Relaxed structures from a DFT study of a Si dangling bond (backed by three C) near the interface of SiO2 on 4H-SiC(11-20)

They can include metastable forms and reference structures, such as a clean host or a free molecule. Learned potentials proposed many of the starting structures, and made any amorphous part.

A reaction's end (C80H4O57Si106), relaxed in r2SCAN:
247
Lattice="10.6618 0 0 0 10.0772 0 0.455 0.5969 26.1351" pbc="T T T"
Si 6.115 2.043 0.508
C 8.09 2.069 0.521
Si 2.796 0.173 0.62
C 2.814 2.088 0.594
C 6.426 9.537 0.592
Si 8.161 0.189 0.693
Si 4.541 5.236 0.708
C 4.548 7.118 0.653
C 10.057 7.224 0.741
Si 6.352 7.643 0.663
Si 1.012 2.642 0.776
C 0.932 4.536 0.779
C 6.335 4.798 0.814
Si 9.923 5.358 0.78
C 1.083 9.521 0.757
Si 1.179 7.677 0.89
H 6.38 3.728 1
Si 8.982 2.723 2.124
Si 5.415 0.13 2.193
Si 0.126 0.186 2.225
Si 3.699 2.672 2.184
C 3.689 4.561 2.234
C 7.282 7.152 2.234
Si 9.059 7.784 2.236
C 3.655 9.614 2.198
C 9.018 9.663 2.23
C 5.447 2.014 2.282
C 0.103 2.068 2.265
C 9.016 4.626 2.257
Si 1.91 5.165 2.289
Si 7.265 5.288 2.331
Si 3.712 7.72 2.252
C 1.982 7.035 2.373
C 2.787 2.071 3.742
C 8.13 2.092 3.723
C 6.355 9.622 3.734
Si 2.793 0.179 3.753
Si 8.126 0.203 3.757
Si 1.004 2.687 3.795
Si 6.354 2.685 3.767
C 1.014 4.567 3.818
C 6.351 4.582 3.802
Si 4.578 5.208 3.778
Si 9.908 5.214 3.801
C 4.613 7.109 3.774
C 9.917 7.118 3.784
Si 1.036 7.725 3.825
Si 6.38 7.745 3.775
C 1.023 9.616 3.766
Si 0.13 0.175 5.311
Si 5.461 0.183 5.292
C 0.125 2.065 5.329
C 5.464 2.074 5.317
Si 3.684 2.692 5.293
Si 9.013 2.698 5.293
C 3.687 4.582 5.315
C 9.017 4.586 5.329
Si 1.912 5.21 5.339
Si 7.24 5.211 5.336
C 1.922 7.106 5.35
C 7.252 7.109 5.314
Si 3.7 7.732 5.31
Si 9.024 7.739 5.318
C 3.687 9.622 5.294
C 9.01 9.63 5.299
Si 2.797 0.175 6.841
Si 8.126 0.179 6.843
C 2.795 2.07 6.837
C 8.125 2.073 6.84
C 4.584 7.108 6.845
Si 6.358 7.734 6.848
C 6.35 9.623 6.835
Si 1.016 2.692 6.866
Si 6.347 2.693 6.858
C 1.022 4.581 6.873
C 6.352 4.582 6.868
Si 4.578 5.212 6.856
Si 9.909 5.215 6.862
C 9.913 7.112 6.856
Si 1.028 7.734 6.872
C 1.019 9.622 6.853
C 5.459 2.07 8.399
C 10.788 2.071 8.41
Si 3.68 2.691 8.38
Si 9.012 2.696 8.389
C 3.69 4.58 8.394
C 9.021 4.584 8.395
Si 1.914 5.212 8.408
Si 7.245 5.215 8.4
C 1.918 7.109 8.403
C 7.249 7.11 8.385
Si 3.694 7.731 8.381
Si 9.024 7.735 8.392
C 3.684 9.619 8.381
C 9.013 9.624 8.384
Si 5.46 10.252 8.383
Si 10.79 10.255 8.396
C 2.788 2.064 9.91
C 8.12 2.071 9.93
Si 6.343 2.692 9.944
C 1.029 4.582 9.949
C 6.359 4.581 9.94
Si 4.583 5.209 9.932
Si 9.915 5.214 9.928
C 4.59 7.103 9.906
C 9.921 7.11 9.926
Si 1.031 7.735 9.938
Si 6.365 7.733 9.921
C 1.012 9.627 9.938
C 6.345 9.623 9.924
Si 2.791 10.248 9.924
Si 8.123 10.253 9.924
Si 1.013 2.695 9.957
Si 3.668 2.684 11.444
C 7.278 7.109 11.45
Si 3.703 7.718 11.437
C 5.445 2.071 11.49
C 10.773 2.085 11.52
Si 9.003 2.696 11.47
C 3.696 4.567 11.469
C 9.034 4.584 11.463
Si 1.929 5.214 11.486
Si 7.256 5.212 11.472
C 1.928 7.109 11.467
Si 9.049 7.74 11.467
C 3.677 9.608 11.463
C 9.006 9.627 11.462
Si 5.442 10.256 11.464
Si 10.782 10.263 11.483
C 2.736 2.039 12.925
C 4.648 7.04 12.909
C 8.084 2.052 13.003
Si 6.33 2.692 13.049
C 6.378 4.575 13.028
Si 4.596 5.163 13.015
Si 9.949 5.235 12.98
C 9.952 7.118 13.012
Si 1.072 7.748 13.02
Si 6.383 7.743 12.963
C 0.998 9.624 13.02
C 6.304 9.634 12.998
Si 2.764 10.237 13
Si 8.083 10.232 12.997
Si 1.018 2.729 13.073
C 1.08 4.626 13.059
Si 3.856 7.683 14.408
Si 3.566 2.597 14.451
Si 8.973 2.735 14.453
C 9.035 4.615 14.489
Si 7.285 5.304 14.507
C 2.073 7.209 14.54
C 7.26 7.164 14.511
Si 9.019 7.706 14.539
C 3.72 9.525 14.492
C 8.987 9.562 14.478
Si 10.697 10.221 14.525
C 5.355 2.043 14.578
C 10.718 2.04 14.599
C 3.723 4.502 14.602
Si 1.99 5.329 14.611
Si 5.448 10.224 14.593
H 8.494 9.939 15.383
H 2.866 2.083 15.644
O 4.756 7.262 15.745
O 0.959 5.057 15.838
O 3.058 9.479 15.819
O 6.198 9.466 15.85
O 5.467 2.696 15.893
O 6.434 5.009 15.871
Si 10.013 5.315 15.928
O 9.7 6.927 15.865
O 0.559 9.466 15.878
O 8.444 2.343 15.974
O 0.332 2.432 16.009
Si 4.986 4.289 16.004
Si 6.293 7.818 15.985
Si 1.782 8.406 15.97
Si 9.675 2.805 16.957
O 9.596 4.426 17.232
O 4.356 4.621 17.442
O 6.937 7.477 17.439
O 1.662 7.594 17.351
O 9.668 2.059 18.354
Si 1.745 7.788 18.949
Si 7.172 8.116 18.925
Si 4.555 4.274 19
O 8.621 8.857 18.97
O 3.325 8.031 19.206
O 5.871 9.061 19.152
O 3.989 2.811 19.292
O 0.649 8.921 19.344
O 6.123 4.304 19.366
O 3.716 10.428 19.629
O 1.412 6.473 19.844
Si 9.313 2.097 19.928
O 3.76 5.319 19.917
Si 4.418 9.021 19.855
Si 9.85 9.194 19.995
O 7.762 2.431 20.176
O 7.199 7.079 20.159
Si 3.297 1.74 20.253
O 1.704 1.983 20.258
O 9.692 0.643 20.474
O 10.164 3.196 20.745
Si 6.875 3.682 20.66
Si 2.471 5.7 20.808
Si 0.989 2.973 21.319
O 7.742 4.854 21.339
O 1.747 4.396 21.407
O 9.755 8.361 21.368
O 4.605 8.637 21.412
Si 7.181 6.34 21.599
O 3.71 1.786 21.811
O 5.805 3.239 21.762
O 3.023 6.608 22.036
O 5.666 6.353 22.183
Si 4.417 7.365 22.392
Si 4.999 2.197 22.676
O 8.127 6.986 22.745
O 1.005 2.298 22.799
Si 9.017 8.335 22.798
O 5.893 0.896 22.959
O 8.032 9.582 23.064
Si 7.19 0.617 23.881
O 4.415 7.907 23.91
O 8.042 2.001 23.951
O 4.543 2.892 24.047
O 10.159 8.262 23.951
O 10.013 3.738 24.073
Si 0.846 3.125 24.179
O 2.222 4.006 24.354
O 7.575 4.557 24.474
Si 8.61 3.28 24.779
Si 3.649 3.658 25.131
O 6.483 10.261 25.308
Si 3.966 8.383 25.374
Si 10.322 8.957 25.394
O 4.321 5.098 25.532
Si 7.793 5.834 25.479
O 7.479 7.462 25.46
O 0.973 9.954 25.527
O 3.86 10.021 25.47
O 9.155 10.074 25.509
O 0.755 2.446 25.652
O 9.398 5.667 25.66
O 2.484 7.756 25.706
H 1.915 5.525 26.043

A reaction's end (C80H4O57Si106), relaxed in r2SCAN:
247
Lattice="10.6618 0 0 0 10.0772 0 0.455 0.5969 26.1351" pbc="T T T"
C 8.239 2.065 0.537
Si 5.861 2.759 0.465
Si 2.803 0.166 0.619
C 2.816 2.087 0.591
C 6.432 9.534 0.616
Si 8.162 0.156 0.712
Si 4.542 5.235 0.715
C 4.547 7.113 0.659
C 10.058 7.214 0.738
Si 6.349 7.635 0.665
Si 1.022 2.639 0.774
C 0.925 4.532 0.783
C 6.294 4.609 0.791
Si 9.914 5.349 0.783
C 1.088 9.514 0.754
Si 1.18 7.67 0.889
H 7.332 2.198 1.187
Si 5.445 0.174 2.148
Si 0.14 0.166 2.231
C 5.443 2.062 2.228
Si 3.677 2.677 2.205
Si 9.093 2.737 2.174
C 3.672 4.566 2.239
C 7.275 7.098 2.216
Si 9.053 7.756 2.236
C 3.674 9.627 2.193
C 9.032 9.639 2.237
C 0.159 2.051 2.284
C 9.025 4.618 2.268
Si 1.902 5.169 2.293
Si 7.229 5.201 2.284
Si 3.717 7.729 2.253
C 1.983 7.039 2.374
C 8.14 2.089 3.706
Si 6.348 2.692 3.746
C 6.358 9.627 3.714
Si 2.807 0.172 3.752
Si 8.132 0.194 3.754
C 2.797 2.064 3.759
Si 1.026 2.684 3.815
C 1.015 4.565 3.824
C 6.345 4.576 3.804
Si 4.575 5.206 3.779
Si 9.908 5.215 3.811
C 4.613 7.107 3.773
C 9.92 7.112 3.787
Si 1.039 7.721 3.828
Si 6.383 7.736 3.756
C 1.035 9.609 3.771
Si 0.137 0.17 5.313
Si 5.471 0.174 5.28
C 0.128 2.061 5.333
C 5.475 2.066 5.304
Si 3.697 2.688 5.3
Si 9.015 2.695 5.293
C 3.69 4.579 5.318
C 9.016 4.581 5.332
Si 1.915 5.207 5.344
Si 7.24 5.211 5.328
C 7.254 7.109 5.306
Si 3.704 7.729 5.31
Si 9.025 7.736 5.317
C 3.695 9.617 5.294
C 9.016 9.627 5.299
C 1.926 7.102 5.352
Si 2.804 0.171 6.839
Si 8.13 0.175 6.842
C 2.8 2.066 6.838
C 8.129 2.069 6.838
Si 6.353 2.69 6.85
C 4.588 7.105 6.844
Si 6.362 7.732 6.843
C 6.355 9.62 6.83
Si 1.021 2.689 6.869
C 1.024 4.578 6.875
C 6.355 4.58 6.864
Si 4.581 5.21 6.856
Si 9.911 5.212 6.864
C 9.916 7.109 6.855
Si 1.032 7.73 6.872
C 1.024 9.619 6.854
C 5.463 2.067 8.393
C 10.791 2.068 8.411
Si 3.685 2.689 8.38
Si 9.016 2.693 8.388
C 3.692 4.578 8.393
C 9.023 4.581 8.395
Si 1.917 5.21 8.409
Si 7.247 5.212 8.397
C 1.921 7.106 8.404
C 7.252 7.107 8.381
Si 3.698 7.728 8.38
Si 9.027 7.733 8.39
C 3.688 9.616 8.38
C 9.017 9.622 8.383
Si 5.464 10.249 8.378
Si 10.794 10.252 8.395
C 2.791 2.062 9.909
C 8.122 2.069 9.928
Si 6.346 2.69 9.94
C 1.031 4.58 9.949
C 6.362 4.579 9.937
Si 4.586 5.207 9.931
Si 9.918 5.212 9.928
C 4.593 7.101 9.905
C 9.924 7.108 9.925
Si 1.034 7.733 9.937
Si 6.368 7.731 9.917
C 1.015 9.625 9.937
C 6.348 9.621 9.921
Si 2.794 10.246 9.922
Si 8.125 10.25 9.922
Si 1.016 2.693 9.957
Si 3.67 2.683 11.442
C 7.28 7.108 11.447
Si 3.705 7.716 11.435
C 5.447 2.07 11.486
C 10.775 2.084 11.518
Si 9.005 2.695 11.468
C 3.698 4.566 11.467
C 9.035 4.583 11.462
Si 1.931 5.213 11.485
Si 7.258 5.211 11.47
C 1.93 7.107 11.467
Si 9.051 7.739 11.465
C 3.68 9.606 11.462
C 9.008 9.626 11.46
Si 5.445 10.255 11.461
Si 10.784 10.261 11.482
C 2.737 2.038 12.923
C 4.649 7.04 12.908
C 8.086 2.051 13.002
Si 6.332 2.692 13.046
C 6.379 4.574 13.026
Si 4.598 5.162 13.013
Si 9.95 5.234 12.979
C 9.953 7.117 13.011
Si 1.073 7.747 13.019
Si 6.384 7.742 12.96
C 0.999 9.623 13.018
C 6.306 9.633 12.995
Si 2.766 10.236 12.998
Si 8.085 10.231 12.995
Si 1.02 2.728 13.071
C 1.081 4.625 13.058
Si 3.568 2.597 14.449
Si 3.857 7.683 14.407
Si 8.975 2.735 14.452
C 9.036 4.615 14.488
Si 7.286 5.304 14.506
C 2.074 7.21 14.54
C 7.261 7.164 14.508
Si 9.02 7.706 14.537
C 3.721 9.525 14.49
C 8.988 9.562 14.476
Si 10.698 10.221 14.522
C 5.356 2.043 14.575
C 10.72 2.04 14.596
C 3.724 4.501 14.598
Si 1.991 5.329 14.609
Si 5.449 10.225 14.59
H 8.496 9.939 15.38
H 2.869 2.083 15.642
O 4.757 7.263 15.743
O 0.96 5.058 15.837
O 3.06 9.479 15.818
O 6.199 9.467 15.845
O 5.468 2.697 15.89
O 6.433 5.011 15.87
Si 10.014 5.317 15.926
O 9.7 6.928 15.863
O 0.56 9.469 15.875
O 8.449 2.342 15.974
O 0.337 2.434 16.004
Si 4.984 4.289 16.001
Si 6.294 7.819 15.981
Si 1.782 8.408 15.97
Si 9.683 2.807 16.954
O 9.598 4.428 17.23
O 4.345 4.622 17.434
O 6.937 7.482 17.436
O 1.653 7.601 17.354
O 9.687 2.066 18.354
Si 7.159 8.125 18.921
Si 4.541 4.276 18.993
Si 1.725 7.786 18.954
O 8.603 8.875 18.974
O 5.85 9.061 19.143
O 3.306 8.023 19.22
O 3.982 2.809 19.283
O 6.11 4.314 19.355
O 0.628 8.915 19.355
O 3.69 10.425 19.608
O 1.392 6.466 19.843
Si 9.315 2.111 19.923
O 3.742 5.315 19.912
Si 4.399 9.022 19.851
Si 9.831 9.206 20.003
O 7.761 2.449 20.15
Si 3.288 1.738 20.242
O 7.187 7.085 20.152
O 1.696 1.991 20.262
O 9.685 0.658 20.475
Si 6.869 3.691 20.644
O 10.16 3.207 20.751
Si 2.459 5.702 20.807
Si 0.984 2.978 21.326
O 7.732 4.862 21.328
O 1.744 4.399 21.421
O 9.72 8.389 21.384
O 4.595 8.651 21.411
Si 7.167 6.347 21.591
O 5.802 3.235 21.743
O 3.714 1.766 21.796
O 3.01 6.62 22.029
O 5.648 6.354 22.166
Si 4.406 7.372 22.386
Si 4.99 2.207 22.665
O 8.101 6.998 22.739
O 0.995 2.3 22.807
Si 8.986 8.346 22.815
O 5.889 0.922 22.993
O 7.997 9.581 23.125
Si 7.183 0.654 23.922
O 8.072 2.016 23.943
O 4.415 7.906 23.908
O 4.508 2.928 24.01
O 10.143 8.258 23.954
O 10.017 3.76 24.087
Si 0.839 3.126 24.188
O 2.204 4.012 24.369
O 7.585 4.588 24.413
Si 8.597 3.31 24.754
Si 3.644 3.675 25.13
Si 3.964 8.371 25.374
Si 10.321 8.951 25.395
O 6.479 10.435 25.378
O 4.263 5.143 25.53
Si 7.743 5.811 25.502
O 7.45 7.441 25.46
O 0.972 9.948 25.527
O 3.866 10.009 25.471
O 9.158 10.074 25.513
O 0.741 2.442 25.662
O 9.351 5.652 25.698
O 2.481 7.748 25.704
H 1.909 5.525 26.049

A reaction's end (C80H4O57Si106), relaxed in r2SCAN:
247
Lattice="10.6618 0 0 0 10.0772 0 0.455 0.5969 26.1351" pbc="T T T"
C 8.104 2.118 0.52
Si 2.804 0.161 0.619
C 2.824 2.083 0.584
C 6.418 9.524 0.612
Si 8.119 0.216 0.71
Si 4.572 5.193 0.717
C 4.552 7.082 0.658
C 10.05 7.226 0.738
Si 6.343 7.629 0.659
Si 1.02 2.638 0.767
Si 6.33 2.729 0.766
C 0.933 4.535 0.775
C 6.337 4.601 0.812
Si 9.921 5.357 0.781
C 1.086 9.518 0.753
Si 1.175 7.674 0.885
Si 9.021 2.734 2.134
Si 0.126 0.176 2.222
Si 5.448 0.155 2.159
Si 3.697 2.673 2.183
C 3.685 4.557 2.237
C 7.27 7.113 2.219
Si 3.719 7.717 2.248
Si 9.046 7.776 2.231
C 3.675 9.621 2.193
C 9.014 9.663 2.226
C 5.462 2.043 2.255
C 0.12 2.06 2.26
C 9.027 4.625 2.265
Si 1.911 5.167 2.286
Si 7.249 5.228 2.305
C 1.982 7.038 2.369
Si 2.801 0.172 3.747
C 2.794 2.064 3.739
C 8.134 2.093 3.718
C 6.357 9.62 3.723
Si 8.128 0.2 3.757
Si 1.012 2.685 3.793
Si 6.351 2.687 3.781
C 1.017 4.566 3.816
C 6.349 4.577 3.811
Si 4.578 5.204 3.78
Si 9.91 5.217 3.804
C 4.612 7.104 3.774
C 9.915 7.12 3.782
Si 1.036 7.724 3.822
Si 6.379 7.737 3.763
C 1.028 9.614 3.762
Si 0.134 0.172 5.308
Si 5.465 0.171 5.284
C 0.129 2.063 5.325
C 5.464 2.064 5.314
Si 3.685 2.687 5.292
Si 9.017 2.697 5.291
C 3.688 4.578 5.317
C 9.019 4.585 5.33
Si 1.913 5.207 5.338
Si 7.243 5.212 5.334
C 1.922 7.103 5.347
C 7.253 7.109 5.309
Si 3.7 7.728 5.308
Si 9.024 7.738 5.316
C 3.689 9.617 5.292
C 9.014 9.629 5.299
Si 2.8 0.171 6.837
Si 8.129 0.177 6.841
C 2.796 2.066 6.834
C 8.127 2.071 6.837
C 4.585 7.104 6.843
Si 6.36 7.731 6.844
C 6.352 9.62 6.832
Si 1.018 2.69 6.864
Si 6.35 2.69 6.855
C 1.024 4.579 6.872
C 6.354 4.58 6.866
Si 4.579 5.209 6.855
Si 9.911 5.214 6.862
C 9.914 7.11 6.854
Si 1.03 7.731 6.87
C 1.021 9.62 6.851
C 5.46 2.067 8.395
C 10.789 2.069 8.407
Si 3.682 2.688 8.378
Si 9.014 2.694 8.387
C 3.691 4.577 8.393
C 9.022 4.582 8.394
Si 1.916 5.21 8.406
Si 7.246 5.212 8.398
C 1.919 7.107 8.402
C 7.25 7.107 8.382
Si 3.696 7.728 8.379
Si 9.025 7.733 8.39
C 3.685 9.617 8.379
C 9.014 9.622 8.382
Si 5.462 10.249 8.379
Si 10.792 10.252 8.393
C 2.789 2.061 9.908
C 8.121 2.069 9.927
Si 6.345 2.69 9.942
C 1.03 4.58 9.947
C 6.36 4.579 9.938
Si 4.584 5.207 9.931
Si 9.916 5.212 9.927
C 4.591 7.101 9.905
C 9.922 7.108 9.924
Si 1.032 7.733 9.936
Si 6.366 7.731 9.918
C 1.013 9.625 9.936
C 6.346 9.621 9.921
Si 2.792 10.246 9.921
Si 8.124 10.251 9.922
Si 1.014 2.693 9.954
Si 3.669 2.683 11.441
C 7.279 7.108 11.447
Si 3.704 7.716 11.435
C 5.445 2.07 11.487
C 10.774 2.084 11.517
Si 9.003 2.695 11.468
C 3.696 4.565 11.467
C 9.034 4.583 11.461
Si 1.93 5.213 11.484
Si 7.257 5.211 11.47
C 1.929 7.107 11.466
Si 9.05 7.739 11.465
C 3.678 9.606 11.461
C 9.007 9.626 11.46
Si 5.443 10.255 11.461
Si 10.783 10.261 11.481
C 2.736 2.038 12.922
C 4.648 7.039 12.908
C 8.085 2.051 13.001
Si 6.331 2.691 13.046
C 6.378 4.574 13.026
Si 4.597 5.162 13.013
Si 9.949 5.234 12.978
C 9.953 7.117 13.01
Si 1.073 7.747 13.019
Si 6.383 7.742 12.96
C 0.998 9.623 13.018
C 6.305 9.633 12.995
Si 2.765 10.235 12.998
Si 8.084 10.231 12.994
Si 1.018 2.728 13.071
C 1.081 4.625 13.057
Si 3.567 2.596 14.449
Si 3.857 7.682 14.408
Si 8.973 2.734 14.45
C 9.036 4.614 14.487
Si 7.285 5.303 14.505
C 2.074 7.209 14.541
C 7.261 7.163 14.508
Si 9.02 7.706 14.537
C 3.72 9.524 14.49
C 8.987 9.561 14.476
Si 10.697 10.22 14.522
C 5.356 2.042 14.575
C 10.718 2.04 14.596
C 3.724 4.501 14.599
Si 1.991 5.329 14.609
Si 5.449 10.224 14.59
H 8.495 9.939 15.38
H 2.867 2.082 15.641
O 4.757 7.262 15.744
O 0.959 5.057 15.837
O 3.059 9.479 15.818
O 6.199 9.466 15.847
O 5.467 2.696 15.89
O 6.434 5.009 15.869
Si 10.013 5.316 15.926
O 9.7 6.927 15.862
O 0.56 9.468 15.876
O 8.444 2.343 15.971
O 0.332 2.432 16.006
Si 4.986 4.288 16.001
Si 6.294 7.818 15.982
Si 1.782 8.408 15.971
Si 9.675 2.806 16.953
O 9.595 4.427 17.229
O 4.354 4.62 17.438
O 6.941 7.48 17.436
O 1.657 7.602 17.355
O 9.667 2.063 18.352
Si 7.167 8.117 18.923
Si 4.553 4.277 18.996
Si 1.732 7.787 18.955
O 8.611 8.867 18.977
O 5.86 9.054 19.149
O 3.312 8.029 19.221
O 3.997 2.809 19.289
O 6.121 4.314 19.363
O 0.634 8.915 19.36
O 3.712 10.427 19.624
O 1.401 6.466 19.842
Si 9.311 2.106 19.925
O 3.752 5.317 19.91
Si 4.41 9.019 19.858
Si 9.837 9.202 20.007
Si 3.299 1.74 20.247
O 1.707 1.988 20.25
O 7.759 2.439 20.171
O 7.197 7.078 20.155
O 9.69 0.655 20.475
O 10.166 3.203 20.741
Si 6.873 3.69 20.656
Si 2.466 5.7 20.804
Si 0.991 2.973 21.312
O 7.743 4.858 21.336
O 1.748 4.395 21.41
O 9.725 8.389 21.39
O 4.603 8.642 21.417
Si 7.177 6.342 21.596
O 3.715 1.78 21.806
O 5.799 3.249 21.756
O 3.017 6.611 22.031
O 5.658 6.347 22.169
Si 4.414 7.362 22.389
Si 4.998 2.205 22.671
O 8.111 6.994 22.744
O 1.013 2.292 22.792
Si 8.99 8.346 22.821
O 5.904 0.921 22.982
O 7.994 9.575 23.13
Si 7.195 0.661 23.92
O 8.08 2.026 23.926
O 4.419 7.891 23.913
O 4.536 2.895 24.044
O 10.044 3.773 24.049
O 10.136 8.276 23.968
Si 0.86 3.129 24.165
O 2.225 4.019 24.341
O 7.593 4.561 24.434
Si 8.645 3.303 24.744
Si 3.64 3.667 25.124
Si 3.966 8.352 25.38
Si 10.305 8.98 25.405
O 6.477 10.471 25.378
O 4.319 5.096 25.531
Si 7.768 5.796 25.502
O 7.45 7.421 25.464
O 0.972 9.955 25.526
O 3.874 9.992 25.48
O 9.152 10.116 25.524
O 0.76 2.45 25.637
H 6.015 2.884 25.738
O 9.378 5.653 25.678
O 2.476 7.744 25.703
H 1.915 5.529 26.04

A reaction's end (C80H4O57Si106), relaxed in r2SCAN:
247
Lattice="10.6618 0 0 0 10.0772 0 0.455 0.5969 26.1351" pbc="T T T"
Si 6.173 2.799 0.194
C 8.096 2.134 0.469
Si 2.804 0.172 0.618
C 2.823 2.093 0.585
C 6.416 9.543 0.609
Si 8.114 0.238 0.691
Si 4.572 5.222 0.697
C 4.55 7.107 0.65
C 10.049 7.234 0.738
Si 6.345 7.645 0.656
Si 1.016 2.646 0.762
C 0.932 4.542 0.769
C 6.332 4.632 0.767
Si 9.924 5.366 0.774
C 1.084 9.529 0.754
Si 1.173 7.684 0.883
H 6.378 2.293 1.854
Si 8.988 2.743 2.102
Si 5.44 0.121 2.176
Si 0.118 0.186 2.219
Si 3.704 2.695 2.162
C 3.692 4.571 2.223
C 9.018 4.629 2.25
C 7.262 7.108 2.216
Si 3.715 7.72 2.246
Si 9.037 7.782 2.227
C 3.666 9.621 2.196
C 9.004 9.674 2.217
C 0.102 2.069 2.252
Si 1.911 5.172 2.277
Si 7.235 5.209 2.278
C 5.438 1.999 2.37
C 1.98 7.042 2.366
Si 2.797 0.177 3.746
C 2.802 2.072 3.729
C 8.116 2.095 3.717
C 6.355 9.605 3.735
Si 8.121 0.199 3.754
Si 1.008 2.688 3.782
C 1.014 4.57 3.808
C 6.342 4.574 3.808
Si 4.573 5.206 3.777
Si 9.902 5.219 3.793
C 4.607 7.104 3.773
C 9.909 7.123 3.777
Si 1.031 7.728 3.819
Si 6.379 7.726 3.766
C 1.022 9.619 3.76
Si 6.341 2.691 3.869
Si 0.13 0.174 5.307
Si 5.461 0.164 5.297
C 0.128 2.065 5.32
Si 3.676 2.689 5.299
Si 9.016 2.698 5.287
C 3.683 4.579 5.315
C 9.017 4.585 5.324
Si 1.907 5.209 5.334
Si 7.241 5.213 5.334
C 1.917 7.105 5.345
C 7.251 7.105 5.313
Si 3.695 7.729 5.308
Si 9.021 7.739 5.314
C 3.683 9.619 5.293
C 9.01 9.631 5.298
C 5.451 2.058 5.365
Si 2.795 0.172 6.84
Si 8.126 0.176 6.843
C 2.789 2.066 6.839
C 8.126 2.071 6.839
C 4.581 7.105 6.843
Si 6.357 7.729 6.847
C 6.35 9.616 6.84
Si 1.013 2.691 6.864
Si 6.348 2.691 6.883
C 1.02 4.58 6.87
C 6.351 4.58 6.869
Si 4.575 5.21 6.855
Si 9.907 5.214 6.86
C 9.911 7.111 6.854
Si 1.026 7.732 6.869
C 1.017 9.621 6.851
C 5.457 2.066 8.414
C 10.786 2.07 8.409
Si 3.678 2.688 8.383
Si 9.012 2.694 8.389
C 3.688 4.578 8.393
C 9.02 4.582 8.394
Si 1.912 5.211 8.406
Si 7.244 5.213 8.401
C 1.916 7.107 8.402
C 7.248 7.107 8.386
Si 3.693 7.728 8.38
Si 9.023 7.733 8.391
C 3.682 9.617 8.381
C 9.012 9.622 8.384
Si 5.459 10.248 8.387
Si 10.789 10.253 8.395
C 2.786 2.062 9.912
C 8.119 2.069 9.931
C 1.027 4.58 9.948
C 6.358 4.579 9.942
Si 4.582 5.207 9.932
Si 9.914 5.213 9.928
C 4.588 7.101 9.906
C 9.92 7.108 9.926
Si 1.03 7.733 9.937
Si 6.364 7.731 9.922
C 1.011 9.625 9.938
C 6.344 9.62 9.927
Si 2.789 10.246 9.924
Si 8.122 10.251 9.925
Si 1.012 2.693 9.956
Si 6.342 2.69 9.953
Si 3.667 2.683 11.446
Si 3.702 7.716 11.437
C 5.443 2.07 11.496
C 10.772 2.084 11.52
Si 9.002 2.695 11.471
C 3.695 4.565 11.469
C 9.033 4.583 11.463
Si 1.928 5.213 11.485
Si 7.255 5.211 11.473
C 1.927 7.107 11.467
C 7.277 7.108 11.451
Si 9.048 7.739 11.467
C 3.676 9.606 11.464
C 9.005 9.625 11.463
Si 5.441 10.254 11.467
Si 10.781 10.261 11.483
C 2.735 2.038 12.926
C 4.647 7.039 12.91
C 8.084 2.051 13.005
C 6.377 4.574 13.03
Si 4.596 5.162 13.015
Si 9.948 5.234 12.98
C 9.951 7.117 13.013
Si 1.071 7.747 13.021
Si 6.382 7.742 12.964
C 0.997 9.623 13.02
C 6.304 9.633 13
Si 2.764 10.235 13.001
Si 8.083 10.231 12.998
Si 1.017 2.728 13.073
Si 6.33 2.691 13.053
C 1.079 4.625 13.059
Si 3.856 7.682 14.41
Si 3.565 2.596 14.453
Si 8.973 2.734 14.455
C 9.035 4.614 14.49
Si 7.285 5.303 14.508
C 2.073 7.209 14.542
C 7.26 7.163 14.512
Si 9.019 7.705 14.54
C 3.72 9.524 14.493
C 8.986 9.561 14.479
Si 10.696 10.22 14.525
C 5.354 2.042 14.581
C 10.718 2.039 14.599
C 3.723 4.501 14.602
Si 1.99 5.329 14.611
Si 5.448 10.223 14.595
H 8.494 9.938 15.383
H 2.866 2.082 15.645
O 4.757 7.262 15.747
O 0.959 5.057 15.839
O 3.058 9.479 15.82
O 5.465 2.696 15.896
O 6.433 5.009 15.872
Si 10.013 5.315 15.929
O 9.7 6.926 15.865
O 0.559 9.468 15.878
O 6.197 9.466 15.851
O 8.447 2.342 15.977
O 0.335 2.433 16.008
Si 4.984 4.289 16.003
Si 6.294 7.818 15.986
Si 1.781 8.407 15.972
Si 9.68 2.805 16.957
O 9.597 4.426 17.233
O 4.353 4.623 17.44
O 6.941 7.479 17.44
O 1.659 7.6 17.355
O 9.68 2.061 18.355
Si 7.171 8.121 18.925
Si 4.567 4.268 18.994
Si 1.741 7.779 18.955
O 8.619 8.866 18.974
O 5.865 9.06 19.147
O 3.325 8.004 19.218
O 4.043 2.784 19.273
O 6.136 4.327 19.354
O 0.645 8.908 19.365
O 3.686 10.407 19.602
O 1.407 6.457 19.839
Si 4.411 9.013 19.85
Si 9.321 2.102 19.927
O 3.752 5.286 19.921
Si 9.845 9.196 20.006
Si 3.316 1.732 20.229
O 1.73 2.014 20.232
O 7.77 2.444 20.166
O 7.202 7.088 20.162
O 9.698 0.648 20.476
Si 6.884 3.696 20.647
O 10.176 3.194 20.75
Si 2.471 5.696 20.809
Si 1.005 2.975 21.311
O 7.75 4.862 21.337
O 1.742 4.405 21.429
O 9.728 8.377 21.386
O 4.608 8.648 21.411
Si 7.184 6.346 21.6
O 5.803 3.257 21.74
O 3.741 1.755 21.784
O 3.027 6.618 22.025
O 5.667 6.358 22.178
Si 4.419 7.372 22.388
Si 5.012 2.205 22.656
O 1.044 2.284 22.787
O 8.124 6.981 22.755
Si 8.999 8.34 22.821
O 5.935 0.936 22.972
O 8.001 9.567 23.121
Si 7.22 0.665 23.913
O 8.137 2.017 23.892
O 4.417 7.909 23.907
O 4.537 2.904 24.014
O 10.087 3.798 24.018
O 10.149 8.278 23.965
Si 0.902 3.139 24.151
O 2.258 4.023 24.342
O 7.608 4.531 24.471
Si 8.72 3.28 24.728
Si 3.68 3.669 25.128
O 7.473 7.464 25.45
Si 3.962 8.371 25.374
Si 10.304 8.984 25.404
O 6.486 10.477 25.367
O 4.297 5.14 25.512
Si 7.791 5.84 25.496
O 0.965 9.966 25.528
O 3.871 10.011 25.474
O 9.142 10.109 25.518
O 0.771 2.46 25.622
O 9.396 5.676 25.651
O 2.474 7.761 25.699
H 1.917 5.531 26.033
